Relaxed structures from a DFT study of interstitial Rh in HfO2 (P21/c)

They can include metastable forms, forms that only their symmetry keeps from distorting, and reference structures, such as a clean host or a free molecule. Many lattices were held, and may come from another functional. Learned potentials proposed many of the starting structures, and made any amorphous part.

A supercell with the defect (48 Hf, 96 O and 1 Rh atoms, charge -1), relaxed in r2SCAN:
145
Lattice="-4.2489 10.3633 -5.2169 4.2489 10.3633 5.2169 11.0918 -5.1816 -5.2374" pbc="T T T"
Hf 7.734 5.45 -8.904
O 6.138 6.54 -7.903
O 6.643 3.858 -7.73
O 6.661 9.041 -7.719
O 8.477 0.888 -7.057
O 3.354 6.041 -7.02
O 8.475 6.035 -6.997
O 8.474 11.235 -7.023
Hf 5.084 4.971 -6.748
Hf 5.086 10.151 -6.746
Hf 7.302 2.386 -6.333
Hf 2.182 7.545 -6.306
Hf 7.297 7.557 -6.31
O -0.98 8.358 -6.166
O 8.98 -1.676 -6.024
O 3.907 3.462 -6.038
O 9.018 3.464 -6.034
O 3.915 8.628 -6.039
O 9.025 8.629 -6.05
O 5.741 1.263 -5.365
O 10.831 1.271 -5.362
O 10.844 11.613 -5.363
O 10.658 -3.85 -5.288
O 0.649 6.388 -5.319
O 5.729 6.432 -5.322
O 10.845 6.439 -5.346
O 0.646 11.641 -5.327
O 5.747 11.623 -5.345
O 6.217 3.925 -5.114
O 1.142 9.116 -5.103
O 6.223 9.105 -5.118
O 8.05 1.732 -4.434
O 2.936 6.892 -4.408
O 8.039 6.911 -4.408
O 2.953 12.085 -4.416
O 8.049 12.098 -4.423
Hf 4.65 2.795 -4.152
Hf 9.77 2.814 -4.151
Hf 9.772 7.982 -4.152
O -2.292 12.294 -4.228
Hf 9.764 13.184 -4.16
Hf 9.754 -2.365 -4.124
Hf -0.453 7.969 -4.15
Hf 4.65 7.983 -4.138
Hf -0.476 13.188 -4.115
Hf 4.671 13.164 -4.148
Hf 6.891 0.218 -3.729
Hf 11.975 0.219 -3.713
Hf 1.752 5.376 -3.693
Hf 6.862 5.397 -3.699
Hf 11.993 5.401 -3.707
Hf 1.759 10.586 -3.701
Hf 6.877 10.577 -3.719
Hf 11.978 10.584 -3.724
Hf 6.867 15.769 -3.707
O 8.598 -0.831 -3.419
O 3.465 4.282 -3.412
O 8.586 4.316 -3.429
O -1.648 9.463 -3.392
O 3.485 9.499 -3.429
O 8.597 9.496 -3.445
O 3.499 14.667 -3.443
O 8.588 14.689 -3.432
O 5.353 1.331 -2.755
O 10.41 11.703 -2.754
O 10.415 1.346 -2.737
O 0.182 6.515 -2.735
O 5.295 6.515 -2.724
O 10.404 6.52 -2.732
O 0.178 11.681 -2.724
O 5.306 11.689 -2.735
O 5.288 16.869 -2.725
O 5.842 -1.355 -2.533
O 0.653 3.835 -2.492
O 5.782 3.843 -2.505
O 10.904 3.856 -2.517
O 0.685 9.026 -2.507
O 5.798 9.026 -2.518
O 10.903 9.031 -2.52
O 0.675 14.179 -2.509
O 5.801 14.201 -2.514
O 2.72 1.148 -1.964
O 7.619 0.868 -1.803
O 2.492 6.048 -1.808
O 7.606 6.041 -1.802
O 12.733 6.074 -1.822
O 2.502 11.226 -1.804
O 7.623 11.229 -1.839
O 2.48 16.304 -1.812
Hf 4.322 -0.196 -1.56
Hf 4.203 4.946 -1.52
Hf -0.902 4.964 -1.522
Hf 9.338 4.973 -1.538
Hf -0.888 10.14 -1.521
Hf 4.228 10.142 -1.533
Hf 9.337 10.145 -1.544
Hf -0.896 15.326 -1.527
Hf 4.239 15.303 -1.532
Hf 1.343 17.831 -1.152
Hf 6.452 2.382 -1.095
Hf 11.567 2.392 -1.107
Hf 1.312 7.557 -1.102
Hf 6.43 7.559 -1.096
Hf 11.551 7.561 -1.098
Hf 1.325 12.729 -1.089
Hf 6.443 12.721 -1.106
Hf 1.28 2.346 -1.01
Rh 1.883 -0.293 -0.814
O 3.017 3.494 -0.755
O 8.172 3.457 -0.824
O 13.279 3.476 -0.825
O 3.041 8.636 -0.833
O 8.157 8.637 -0.824
O 3.059 13.798 -0.823
O 4.862 6.431 -0.127
O 9.967 6.441 -0.125
O 4.87 11.614 -0.122
O 5.369 3.924 0.096
O 10.48 3.934 0.093
O 0.21 3.957 0.117
O 0.242 9.112 0.105
O 5.366 9.11 0.076
O 10.457 9.119 0.088
O 0.249 14.286 0.106
O 5.37 14.26 0.107
O 0.253 19.457 0.116
O 7.212 12.042 0.729
O 2.035 6.916 0.803
O 7.17 6.909 0.811
O 12.243 6.951 0.825
O 2.063 12.095 0.805
O 2.063 17.267 0.783
Hf 3.771 7.966 1.052
Hf 8.899 7.989 1.081
Hf 3.789 13.171 1.084
Hf 6.013 5.369 1.495
Hf 6.008 10.586 1.521
O 2.638 4.384 1.801
O 2.595 9.501 1.782
O 7.736 9.505 1.792
O 2.602 14.678 1.793
O 4.441 6.453 2.472
O 4.427 11.695 2.464
O 4.838 8.897 2.608
Hf 3.403 10.175 3.68
